Relaxed point defects in SrNaSiTe3 (C2/m)

Each is one defect in a periodic cell, named by the atoms that it adds and removes. Nearby atoms may have rearranged, and its site needn't be the most stable one. Unless it was free, the lattice is the bulk crystal's, which may come from another functional.

Te in place of one Na atom (Na7Si8Sr8Te25, charge -2, atomic moments summing to 0.5 μB), relaxed in r2SCAN:
48
Lattice="-6.406 -6.6676 8.1113 -6.406 6.6676 8.1113 -9.2083 -6.6676 -8.1124" pbc="T T T"
Si -9.173 -6.643 -6.948
Te -11.533 -3.699 -3.485
Te -8.926 -1.947 -2.042
Te -12.648 -9.165 -1.941
Te -9.372 -6.716 -1.927
Te -13.463 -5.362 -1.848
Si -11.728 -6.99 -1.087
Sr -11.815 -2.477 -0.531
Sr -3.844 -2.161 -0.276
Sr -15.458 -8.787 -0.189
Sr -7.861 -4.391 -0.07
Sr -15.702 -4.476 0.254
Si -11.71 -6.791 1.245
Si -7.702 -0.004 1.191
Te -10.607 -4.584 1.846
Te -14.499 -11.184 1.944
Te -6.426 -2.068 1.905
Te -14.208 -1.99 1.908
Te -2.336 -0.202 1.938
Te -10.09 -0.285 1.986
Te -10.424 -8.782 2.139
Te -14.067 -6.774 2.158
Na -5.258 -4.334 4.026
Na -9.113 2.219 3.994
Na -13 -9.027 4.074
Na -12.987 -4.315 4.065
Na -8.968 -2.386 4.068
Na -16.674 -2.216 4.051
Te -7.958 0.123 6.048
Te -11.645 2.094 5.953
Te -19.632 -6.495 6.059
Te -11.709 -6.434 6.1
Te -7.681 -4.615 6.146
Te -7.393 4.519 6.079
Te -15.42 -4.584 6.233
Te -11.465 -2.132 6.164
Si -10.374 0.069 6.804
Si -14.086 -6.615 6.961
Sr -14.205 -2.214 8.139
Sr -18.058 -4.65 8.366
Sr -10.197 -4.376 8.37
Si -10.311 0.161 9.134
Te -8.916 -1.748 9.898
Te -9.281 2.284 10.04
Te -12.675 0.043 10.059
Te -13.008 -4.564 10.204
Na -11.276 -2.131 12.091
Si -12.774 0.016 15.036

Te in place of one Sr atom (Na8Si8Sr7Te25, charge +2), relaxed in r2SCAN:
48
Lattice="-6.406 -6.6676 8.1113 -6.406 6.6676 8.1113 -9.2083 -6.6676 -8.1124" pbc="T T T"
Si -9.268 -6.608 -6.938
Na -10.5 -4.373 -3.972
Te -9.482 -6.769 -2.03
Te -12.975 -4.564 -1.974
Te -8.99 -2.126 -1.968
Te -13.158 -8.727 -1.881
Si -11.841 -6.655 -1.149
Sr -7.818 -4.544 0.008
Sr -11.677 -2.195 -0.005
Sr -3.966 -2.198 0.028
Si -11.787 -6.718 1.19
Si -7.814 -0.021 1.191
Te -14.528 -11.063 1.872
Te -10.54 -8.751 1.973
Te -14.219 -6.801 1.962
Te -10.617 -4.644 2.008
Te -6.655 -2.126 1.988
Te -14.341 -1.89 2.013
Te -10.188 0.006 2.061
Te -2.405 0.025 2.061
Na -5.129 -4.381 3.988
Na -16.807 -2.335 3.992
Na -9.125 -2.304 4.002
Na -9.088 2.356 3.975
Na -12.931 -8.973 4.112
Na -12.964 -4.344 4.129
Te -19.643 -6.652 6.061
Te -11.86 -6.672 6.065
Te -15.436 -4.629 6.105
Te -11.506 -2.082 6.134
Te -7.821 -0.139 6.145
Te -11.422 2.024 6.115
Te -7.718 4.78 6.105
Te -7.514 -4.4 6.245
Si -14.23 -6.695 6.942
Si -10.253 -0.055 6.923
Sr -18.106 -4.465 8.101
Sr -10.346 -4.465 8.122
Sr -14.225 -2.261 8.112
Te -6.419 -2.216 8.11
Sr -6.42 2.308 8.112
Si -10.195 0.011 9.262
Te -8.882 -2.063 9.988
Te -13.007 -4.622 10.13
Te -12.552 -0.113 10.146
Te -9.061 2.097 10.098
Na -11.664 -2.349 12.25
Si -12.779 0.054 15.061

Te in place of one Sr atom (Na8Si8Sr7Te25, charge -2), relaxed in r2SCAN:
48
Lattice="-6.406 -6.6676 8.1113 -6.406 6.6676 8.1113 -9.2083 -6.6676 -8.1124" pbc="T T T"
Te -7.508 -5.263 -5.803
Na -10.206 -4.369 -4.414
Te -12.968 -8.606 -2.004
Te -9.289 -6.621 -2.037
Te -12.77 -4.507 -2.021
Te -9.061 -1.97 -2.004
Si -11.676 -6.632 -1.186
Sr -7.854 -4.345 -0.056
Sr -3.907 -2.12 -0.056
Sr -11.761 -2.178 0.107
Si -11.683 -6.598 1.189
Si -15.475 -0.203 1.211
Si -7.788 0.062 1.161
Te -10.486 -8.718 1.935
Te -14.575 -2.485 1.876
Te -10.401 -4.552 2.007
Te -6.597 -2.021 1.964
Te -2.276 -0.081 2.02
Te -10.175 0.117 1.955
Te -13.973 -6.622 2.145
Na -13.005 -8.947 3.982
Na -12.955 -4.285 4.041
Na -9.167 2.464 4
Na -5.034 -4.363 4.106
Na -16.9 -2.28 4.116
Na -9.069 -2.294 4.053
Te -8.093 0.122 5.765
Te -19.59 -6.781 6.047
Te -11.826 -6.555 6.086
Te -7.464 -4.753 6.073
Te -11.606 2.137 6.125
Te -15.445 -4.523 6.154
Te -11.517 -2.065 6.166
Te -7.568 4.436 6.225
Si -14.211 -6.595 6.919
Si -10.325 0.058 6.863
Sr -18.277 -4.353 8.036
Sr -6.368 1.762 7.971
Sr -14.2 -2.153 8.107
Sr -10.139 -4.355 8.222
Te -7.541 -2.737 8.699
Si -10.388 0.168 9.248
Te -9.099 2.197 9.969
Te -12.967 -4.538 10.07
Te -12.764 0.167 10.105
Te -9.336 -1.709 10.572
Na -11.842 -2.384 12.197
Si -12.744 -0.119 15.066

Te in place of one Sr atom (Na8Si8Sr7Te25, charge -1, atomic moments summing to 0.6 μB), relaxed in r2SCAN:
48
Lattice="-6.406 -6.6676 8.1113 -6.406 6.6676 8.1113 -9.2083 -6.6676 -8.1124" pbc="T T T"
Na -10.391 -4.529 -4.121
Te -9.044 -1.931 -2.055
Te -12.983 -8.611 -2.033
Te -9.279 -6.68 -2.028
Te -12.793 -4.525 -2.008
Si -11.68 -6.661 -1.192
Sr -7.845 -4.343 -0.122
Sr -11.699 -2.179 0.044
Sr -3.949 -2.182 -0.041
Si -15.588 -0.212 1.145
Te -16.312 -9.696 1.171
Si -11.67 -6.61 1.178
Si -7.783 0.067 1.152
Te -10.506 -8.741 1.943
Te -14.477 -2.326 1.915
Te -10.182 0.141 1.947
Te -14.153 -11.643 2.017
Te -10.384 -4.56 1.965
Te -6.639 -2.036 1.955
Te -2.34 -0.125 2.022
Te -13.964 -6.576 2.127
Na -12.926 -8.823 4.031
Na -12.882 -4.322 4.046
Na -9.13 -2.231 3.997
Na -9.039 2.312 4.039
Na -5.041 -4.29 4.103
Na -16.889 -2.29 4.113
Te -19.642 -6.765 6.035
Te -8.046 -0.048 5.99
Te -11.591 2.153 6.009
Te -11.787 -6.562 6.106
Te -7.497 -4.648 6.107
Te -15.359 -4.486 6.128
Te -11.55 -2.06 6.152
Te -7.639 4.486 6.172
Si -10.383 0.077 6.837
Si -14.185 -6.581 6.91
Sr -18.165 -4.339 7.931
Sr -6.367 1.899 8.009
Sr -10.094 -4.386 8.165
Sr -14.17 -2.16 8.183
Si -10.477 0.228 9.19
Te -9.092 2.148 10.004
Te -12.905 -4.584 10.08
Te -12.811 0.234 10.139
Te -9.548 -1.86 10.237
Na -11.802 -2.389 12.257
Si -12.804 -0.09 15.015

Te in place of one Si atom (Na8Si7Sr8Te25, charge -2), relaxed in r2SCAN:
48
Lattice="-6.406 -6.6676 8.1113 -6.406 6.6676 8.1113 -9.2083 -6.6676 -8.1124" pbc="T T T"
Te -9.947 -5.927 -6.699
Na -10.131 -4.153 -3.996
Te -9.332 -6.674 -2.138
Te -12.907 -8.74 -2.001
Te -12.838 -4.555 -2.001
Te -9.055 -2.051 -1.911
Si -11.695 -6.669 -1.225
Sr -4.057 -2.408 -0.155
Sr -7.83 -4.531 -0.07
Sr -15.534 -9.107 0.121
Sr -15.505 -4.399 0.129
Sr -11.801 -2.212 0.186
Si -11.633 -6.689 1.133
Si -7.797 0.014 1.173
Te -10.288 -8.677 1.923
Te -6.727 -2.158 1.93
Te -14.013 -6.73 1.957
Te -10.38 -4.666 1.968
Te -10.16 0.055 2.04
Te -14.237 -2.32 2.13
Te -3.317 -0.4 2.14
Te -13.851 -11.007 2.158
Na -16.784 -2.052 3.732
Na -12.993 -4.384 3.898
Na -12.905 -8.827 4.01
Na -5.098 -4.364 4.032
Na -9.107 -2.243 4.001
Na -9.034 2.252 4.076
Te -7.668 -4.519 5.884
Te -11.846 -6.658 6.045
Te -15.413 -4.633 6.032
Te -11.57 1.841 6.018
Te -7.855 -0.034 6.147
Te -11.384 -2.236 6.152
Te -7.645 4.629 6.231
Te -19.799 -6.621 6.294
Si -14.213 -6.65 6.929
Si -10.248 -0.122 6.93
Si -6.618 -6.516 7.008
Sr -14.133 -2.242 7.954
Sr -18.003 -4.388 8.091
Sr -10.165 -4.614 8.21
Si -10.283 -0.07 9.278
Te -13.045 -4.545 10.062
Te -12.672 -0.066 10.094
Te -9.131 2.018 10.057
Te -9.107 -2.125 10.154
Na -11.574 -2.259 12.252

Te in place of one Si atom (Na8Si7Sr8Te25, charge -4), loosely relaxed in r2SCAN:
48
Lattice="-6.406 -6.6676 8.1113 -6.406 6.6676 8.1113 -9.2083 -6.6676 -8.1124" pbc="T T T"
Na -11.215 -4.911 -4.34
Te -12.996 -8.685 -2.091
Te -9.35 -6.831 -2.08
Te -12.867 -4.549 -1.877
Te -9.177 -1.905 -1.874
Si -11.707 -6.705 -1.223
Sr -7.865 -4.429 -0.258
Sr -3.9 -2.322 -0.203
Sr -15.538 -9.18 0.24
Sr -11.87 -2.081 0.209
Si -11.63 -6.704 1.11
Te -14.065 -11.888 1.232
Si -7.716 0.024 1.15
Te -2.407 -0.139 1.546
Te -10.396 -8.796 1.839
Te -13.983 -6.71 1.931
Te -10.359 -4.657 1.895
Te -6.621 -2.147 1.857
Te -14.456 -2.382 1.997
Te -10.071 0.128 2.02
Te -14.951 -10.401 3.382
Na -16.909 -2.096 3.701
Na -12.958 -4.319 3.751
Na -12.584 -8.803 3.965
Na -5.145 -4.662 4.246
Na -8.843 -2.532 4.185
Na -8.835 2.181 4.168
Te -11.82 -6.685 6.012
Te -15.172 -4.504 5.974
Te -11.528 -2.121 6.019
Te -11.574 1.91 5.959
Te -7.743 4.367 5.976
Te -19.507 -6.724 6.136
Te -7.588 -4.658 6.163
Te -7.892 -0.196 6.176
Si -14.184 -6.627 6.914
Si -10.307 -0.081 6.871
Sr -17.888 -4.445 7.747
Sr -10.226 -4.505 7.979
Sr -14.101 -2.245 8.083
Sr -6.442 2.209 8.077
Si -10.387 -0.038 9.218
Te -12.778 0.074 10.029
Te -9.186 2.023 10.029
Te -12.858 -4.609 10.074
Te -9.216 -2.083 10.096
Na -11.655 -2.048 12.337
Si -13.01 -0.174 15.819

Te in place of one Si atom (Na8Si7Sr8Te25, charge -1, atomic moments summing to 0.6 μB), relaxed in r2SCAN:
48
Lattice="-6.406 -6.6676 8.1113 -6.406 6.6676 8.1113 -9.2083 -6.6676 -8.1124" pbc="T T T"
Te -9.708 -6.213 -6.66
Na -10.175 -4.155 -4.019
Te -9.337 -6.665 -2.145
Te -12.914 -8.722 -1.986
Te -12.852 -4.541 -2.02
Te -9.03 -2.052 -1.93
Si -11.695 -6.644 -1.226
Sr -4.055 -2.411 -0.195
Sr -7.844 -4.525 -0.039
Sr -15.576 -4.442 -0.001
Sr -15.511 -8.975 0.122
Sr -11.771 -2.179 0.094
Si -11.642 -6.628 1.135
Si -7.807 0.006 1.173
Te -10.301 -8.609 1.936
Te -6.685 -2.138 1.923
Te -14.019 -6.612 1.983
Te -10.445 -4.57 1.971
Te -14.36 -2.254 2.047
Te -10.172 0.031 2.04
Te -3.153 -0.462 2.133
Te -13.885 -10.922 2.177
Na -16.874 -2.306 3.931
Na -12.882 -8.775 4.024
Na -5.139 -4.38 4.022
Na -12.983 -4.288 3.973
Na -9.056 -2.276 4.009
Na -9.088 2.259 4.041
Te -11.601 1.82 6.01
Te -11.847 -6.632 6.062
Te -15.425 -4.612 6.055
Te -7.661 -4.527 6.062
Te -7.886 -0.05 6.099
Te -7.64 4.618 6.142
Te -19.751 -6.615 6.22
Te -11.381 -2.266 6.164
Si -14.217 -6.647 6.93
Si -10.27 -0.129 6.925
Si -6.549 -6.589 6.967
Sr -14.141 -2.224 7.98
Sr -18.008 -4.359 8.132
Sr -10.23 -4.63 8.26
Si -10.28 -0.085 9.276
Te -9.136 2.022 10.021
Te -13.058 -4.559 10.083
Te -12.665 -0.072 10.106
Te -9.076 -2.138 10.151
Na -11.55 -2.308 12.205

Te in place of one Si atom (Na8Si7Sr8Te25, charge -3, atomic moments summing to 0.6 μB), relaxed in r2SCAN:
48
Lattice="-6.406 -6.6676 8.1113 -6.406 6.6676 8.1113 -9.2083 -6.6676 -8.1124" pbc="T T T"
Te -10.246 -5.839 -6.433
Na -10.099 -4.098 -3.942
Te -9.316 -6.678 -2.098
Te -12.9 -8.755 -1.978
Te -12.814 -4.563 -2.018
Te -9.009 -2.052 -1.903
Si -11.693 -6.68 -1.219
Sr -3.96 -2.361 -0.168
Sr -7.821 -4.521 -0.058
Sr -15.518 -4.415 0.044
Sr -15.551 -9.141 0.139
Sr -11.796 -2.19 0.134
Si -11.643 -6.69 1.135
Si -7.799 0.014 1.171
Te -10.311 -8.69 1.906
Te -6.728 -2.164 1.915
Te -14.028 -6.718 1.95
Te -10.406 -4.649 1.959
Te -14.301 -2.269 2.008
Te -13.894 -11.055 2.133
Te -10.152 0.027 2.059
Te -3.586 -0.375 2.234
Na -16.829 -1.856 3.635
Na -13.054 -4.299 3.822
Na -12.921 -8.879 3.963
Na -5.07 -4.438 4.073
Na -9.006 -2.341 4.082
Na -8.983 2.293 4.132
Te -11.839 -6.661 6.013
Te -15.393 -4.615 6.029
Te -7.575 -4.588 5.965
Te -11.559 1.866 6.04
Te -19.586 -6.67 6.109
Te -11.399 -2.234 6.14
Te -7.862 -0.078 6.146
Te -7.618 4.588 6.163
Si -14.191 -6.633 6.926
Si -10.257 -0.122 6.928
Sr -14.145 -2.239 7.964
Sr -18.035 -4.451 8.081
Sr -10.152 -4.634 8.182
Si -10.284 -0.06 9.275
Te -13.081 -4.521 10.048
Te -9.102 2.019 10.039
Te -9.138 -2.133 10.129
Te -12.681 -0.048 10.079
Na -11.578 -2.232 12.259
Si -12.823 0.06 15.284

Na in place of one Sr atom (Na17Si16Sr15Te48, charge -1), relaxed in r2SCAN:
96
Lattice="-15.6143 0 -0.001 2.5024 13.3353 -8.1116 2.5024 -13.3353 -8.1116" pbc="T T T"
Si -10.61 0.028 -15.045
Si -2.803 0.002 -15.043
Te -9.489 2.127 -14.279
Te -1.574 2.056 -14.256
Te -9.408 -2.059 -14.247
Te -1.609 -2.077 -14.238
Te -5.175 0.02 -14.182
Te 2.627 -0.023 -14.177
Na -7.967 -4.367 -12.161
Na -11.85 -2.315 -12.167
Na -4.055 -2.303 -12.163
Na -4.038 2.307 -12.178
Na 3.734 2.31 -12.19
Na -7.969 4.335 -12.195
Na -0.104 4.367 -12.197
Na -0.142 -4.396 -12.133
Te 0.966 -6.708 -10.156
Te -10.745 -0.002 -10.151
Te -10.443 -8.72 -10.099
Te -2.615 -8.735 -10.086
Te -6.829 -6.664 -10.139
Te -10.399 -4.6 -10.085
Te -2.609 -4.597 -10.078
Te -6.505 -2.072 -10.08
Te 1.333 -2.113 -10.061
Te -2.932 -0.001 -10.141
Te 1.293 2.042 -10.082
Te -6.5 2.064 -10.087
Te -10.404 4.589 -10.078
Te -2.584 4.584 -10.085
Te -6.833 6.65 -10.145
Te 0.976 6.66 -10.137
Te -10.398 8.734 -10.078
Te -2.598 8.729 -10.085
Si -9.215 -6.696 -9.292
Si -1.383 -6.672 -9.288
Si -5.304 -0.006 -9.282
Si 2.503 -0.024 -9.28
Si -9.205 6.66 -9.284
Si -1.396 6.661 -9.283
Na 2.496 -8.898 -8.154
Sr -9.3 -11.088 -8.103
Sr -1.318 -11.084 -8.109
Sr -5.305 -8.888 -8.114
Sr -13.107 -4.599 -8.106
Sr -5.304 -4.479 -8.104
Sr -9.224 -2.223 -8.104
Sr -1.385 -2.222 -8.112
Sr -9.208 2.187 -8.108
Sr -1.399 2.186 -8.094
Sr -13.111 4.443 -8.104
Sr -5.302 4.456 -8.109
Sr -13.108 8.88 -8.105
Sr -5.305 8.869 -8.11
Sr -1.404 11.149 -8.113
Sr -9.208 11.154 -8.103
Si -9.224 -6.682 -6.934
Si -1.386 -6.697 -6.931
Si -13.112 -0.027 -6.931
Si -5.306 -0.006 -6.929
Si -9.209 6.66 -6.932
Si -1.401 6.661 -6.932
Te -7.987 -8.741 -6.133
Te -0.142 -8.715 -6.135
Te -11.574 -6.736 -6.076
Te -3.772 -6.676 -6.082
Te -8.007 -4.604 -6.141
Te -0.21 -4.599 -6.131
Te -11.936 -2.112 -6.145
Te -4.102 -2.071 -6.131
Te -7.677 -0.008 -6.066
Te 0.136 -0.008 -6.06
Te -11.909 2.04 -6.125
Te -4.111 2.065 -6.124
Te -8.015 4.587 -6.129
Te -0.201 4.593 -6.13
Te -11.58 6.66 -6.075
Te -3.773 6.657 -6.074
Te -8.012 8.733 -6.134
Te -0.209 8.736 -6.139
Na -10.475 -4.418 -4.092
Na -2.648 -4.37 -4.058
Na -6.554 -2.305 -4.053
Na 1.241 -2.318 -4.05
Na -14.357 2.294 -4.012
Na -6.576 2.304 -4.032
Na -10.486 4.369 -4.017
Na -2.638 4.361 -4.014
Te -9.002 -2.078 -1.978
Te -1.206 -2.079 -1.968
Te -13.255 -0.022 -2.027
Te -5.44 0.023 -2.024
Te -9.047 2.052 -1.961
Te -1.166 2.098 -1.975
Si -7.814 0.002 -1.171
Si -0.025 0.021 -1.177

One Na vacancy (Na15Si16Sr16Te48, charge -1), relaxed in r2SCAN:
95
Lattice="-15.6143 0 -0.001 2.5024 13.3353 -8.1116 2.5024 -13.3353 -8.1116" pbc="T T T"
Si -10.614 0.025 -15.038
Si -2.8 0.002 -15.049
Te -9.403 -2.06 -14.254
Te -1.602 -2.071 -14.255
Te -9.37 2.054 -14.268
Te -5.168 0.007 -14.183
Te 2.639 0.001 -14.193
Te -1.605 2.068 -14.238
Na -7.966 -4.359 -12.176
Na -0.138 -4.357 -12.163
Na -4.052 -2.306 -12.169
Na -11.845 -2.21 -12.169
Na -4.052 2.315 -12.168
Na -8.044 4.315 -12.202
Na -0.063 4.321 -12.14
Te -2.937 0.006 -10.156
Te -6.847 6.661 -10.161
Te -10.415 -8.725 -10.095
Te -2.593 -8.743 -10.076
Te -6.834 -6.664 -10.146
Te 0.975 -6.671 -10.144
Te -10.406 -4.592 -10.093
Te -2.598 -4.592 -10.093
Te -6.503 -2.07 -10.083
Te 1.307 -2.063 -10.088
Te -10.741 0.005 -10.142
Te -6.5 2.069 -10.1
Te 1.262 2.052 -10.074
Te -10.429 4.631 -10.142
Te -2.582 4.599 -10.087
Te 0.974 6.692 -10.148
Te -2.597 8.748 -10.089
Te -10.4 8.753 -10.079
Si -9.211 -6.661 -9.29
Si -1.398 -6.663 -9.284
Si -5.305 0.003 -9.29
Si 2.51 0.026 -9.302
Si -9.223 6.653 -9.293
Si -1.394 6.677 -9.29
Sr -9.24 2.224 -8.165
Sr 2.505 4.444 -8.16
Sr -9.222 -11.136 -8.127
Sr -1.366 -11.115 -8.059
Sr -13.114 -8.89 -8.071
Sr -5.301 -8.87 -8.1
Sr -5.295 -4.462 -8.101
Sr 2.499 -4.454 -8.117
Sr -9.233 -2.182 -8.114
Sr -1.388 -2.188 -8.12
Sr -1.385 2.199 -8.099
Sr -5.306 4.467 -8.129
Sr -13.106 8.883 -8.109
Sr -5.311 8.873 -8.126
Sr -9.215 11.147 -8.113
Sr -1.373 11.152 -8.111
Si -9.212 -6.66 -6.936
Si -1.385 -6.683 -6.935
Si -13.115 0.004 -6.949
Si -5.31 0.01 -6.936
Si -9.209 6.672 -6.944
Si -1.394 6.674 -6.937
Te -8.011 4.595 -6.15
Te -8.023 -8.737 -6.138
Te -0.178 -8.704 -6.085
Te -3.761 -6.675 -6.067
Te -11.581 -6.647 -6.079
Te -8.01 -4.589 -6.138
Te -0.209 -4.582 -6.15
Te -11.923 -2.068 -6.122
Te -4.098 -2.054 -6.135
Te -7.681 0.023 -6.083
Te 0.134 -0.004 -6.055
Te -11.913 2.076 -6.138
Te -4.111 2.082 -6.137
Te -0.19 4.609 -6.132
Te -11.582 6.663 -6.086
Te -3.771 6.672 -6.083
Te -8.01 8.745 -6.137
Te -0.2 8.743 -6.134
Na -10.466 -4.356 -4.055
Na -2.644 -4.356 -4.06
Na -6.551 -2.29 -4.06
Na 1.253 -2.31 -4.057
Na -6.554 2.317 -4.057
Na 1.252 2.307 -4.057
Na -10.462 4.369 -4.064
Na -2.646 4.368 -4.052
Te -13.244 -0.002 -2.063
Te -9.006 -2.056 -1.984
Te -1.187 -2.068 -1.994
Te -5.425 0.02 -2.033
Te -8.999 2.079 -1.981
Te -1.198 2.075 -1.98
Si -7.797 0.01 -1.18
Si 0.006 0.003 -1.168
